Relaxed crystal structures

Cs3LuCl6 (P21/c), relaxed in PBE:
{"group": "P2_1/n", "cell": {"a": 8.072, "b": 8.426, "c": 11.528, "beta": 89.64}, "sites": [["Lu", "2a", 0, 0, 0], ["Cs", "2d", 0, 0, 0.5], ["Cs", "4e", 0.5207, 0.9386, 0.2498], ["Cl", "4e", 0.1022, 0.0388, 0.2126], ["Cl", "4e", 0.7401, 0.1731, 0.0476], ["Cl", "4e", 0.1638, 0.2557, 0.9384]]}

CsYbCl3 (Pm-3m), relaxed in PBE:
{"group": "Pm-3m", "cell": {"a": 5.479}, "sites": [["Cs", "1b", 0.5, 0.5, 0.5], ["Yb", "1a", 0, 0, 0], ["Cl", "3d", 0.5, 0, 0]]}

Cs2ThCl6 (P-3m1), relaxed in PBE:
{"group": "P-3m1", "cell": {"a": 7.782, "c": 6.272}, "sites": [["Th", "1a", 0, 0, 0], ["Cs", "2d", "1/3", "2/3", 0.7308], ["Cl", "6i", 0.1671, -0.1671, 0.2355]]}

Cs3Lu2Cl9 (R3m), relaxed in PBE:
{"group": "R3m", "cell": {"a": 7.661, "c": 29.065}, "sites": [["Lu", "3a", 0, 0, 0.0648], ["Lu", "3a", 0, 0, -0.0619], ["Cs", "3a", 0, 0, 0.331], ["Cs", "3a", 0, 0, 0.5401], ["Cs", "3a", 0, 0, 0.7851], ["Cl", "9b", -0.1504, 0.1504, 0.0012], ["Cl", "9b", 0.1672, -0.1672, 0.1052], ["Cl", "9b", 0.1617, -0.1617, -0.1066]]}

Cs3Ac2Cl9 (R3m), relaxed in PBE:
{"group": "R3m", "cell": {"a": 8.146, "c": 30.681}, "sites": [["Ac", "3a", 0, 0, 0.0712], ["Ac", "3a", 0, 0, -0.0657], ["Cs", "3a", 0, 0, 0.3443], ["Cs", "3a", 0, 0, 0.5322], ["Cs", "3a", 0, 0, 0.7887], ["Cl", "9b", -0.152, 0.152, 0.003], ["Cl", "9b", 0.1819, -0.1819, 0.1069], ["Cl", "9b", 0.1635, -0.1635, -0.1165]]}

CsBaAcCl6 (P-6), relaxed in PBE:
{"group": "P-6", "cell": {"a": 8.417, "c": 4.586}, "sites": [["Cs", "1a", 0, 0, 0], ["Ba", "1d", "1/3", "2/3", 0.5], ["Ac", "1e", "2/3", "1/3", 0], ["Cl", "3j", 0.0666, 0.4249, 0], ["Cl", "3k", 0.3959, 0.2805, 0.5]]}

Cs2LuCl5 (Cmcm), relaxed in PBE:
{"group": "Cmcm", "cell": {"a": 11.313, "b": 14.582, "c": 7.603}, "sites": [["Lu", "4c", 0, 0.132, 0.25], ["Cs", "8g", 0.2354, 0.8603, 0.25], ["Cl", "4a", 0, 0, 0], ["Cl", "8f", 0, 0.2531, 0.0119], ["Cl", "8g", 0.2268, 0.1137, 0.25]]}

CsRaLuCl6 (Pc), relaxed in PBE:
{"group": "Pn", "cell": {"a": 7.383, "b": 8.423, "c": 10.296, "beta": 92.95}, "sites": [["Lu", "2a", 0, 0.2567, 0], ["Ra", "2a", 0.5299, 0.1516, 0.2534], ["Cs", "2a", 0.4672, 0.3277, 0.743], ["Cl", "2a", 0.121, 0.2778, 0.2404], ["Cl", "2a", 0.9263, 0.2143, 0.7543], ["Cl", "2a", 0.7, 0.396, 0.0544], ["Cl", "2a", 0.2851, 0.0752, 0.968], ["Cl", "2a", 0.1364, 0.5321, 0.9417], ["Cl", "2a", 0.8248, 0.9926, 0.0436]]}

Cs3LuCl6 (R-3c), relaxed in PBE:
{"group": "R-3c", "cell": {"a": 13.057, "c": 16.56}, "sites": [["Lu", "6b", 0, 0, 0], ["Cs", "18e", 0.351, 0, 0.25], ["Cl", "36f", 0.1721, 0.0165, 0.09]]}
